Relaxed crystal structures

UMo3C4 (Pm-3n), relaxed in PBE:
{"group": "Pm-3n", "cell": {"a": 5.857}, "sites": [["U", "2a", 0, 0, 0], ["Mo", "6c", 0.25, 0, 0.5], ["C", "8e", 0.25, 0.25, 0.25]]}

ThMo3C4 (Pm-3n), no spin, relaxed in PBE:
{"group": "Pm-3n", "cell": {"a": 5.991}, "sites": [["Th", "2a", 0, 0, 0], ["Mo", "6c", 0.25, 0, 0.5], ["C", "8e", 0.25, 0.25, 0.25]]}

UMo7 (Im-3m), relaxed in PBE:
{"group": "Im-3m", "cell": {"a": 6.42}, "sites": [["U", "2a", 0, 0, 0], ["Mo", "6b", 0, 0.5, 0.5], ["Mo", "8c", 0.25, 0.25, 0.25]]}

UMo8 (R-3), relaxed in PBE:
{"group": "R-3", "cell": {"a": 7.806, "c": 8.259}, "sites": [["U", "3a", 0, 0, 0], ["Mo", "6c", 0, 0, 0.3295], ["Mo", "18f", 0.3157, -0.0109, 0.106]]}

U2Mo (I4/mmm), relaxed in PBE:
{"group": "I4/mmm", "cell": {"a": 3.431, "c": 9.697}, "sites": [["Mo", "2a", 0, 0, 0], ["U", "4e", 0, 0, 0.3211]]}
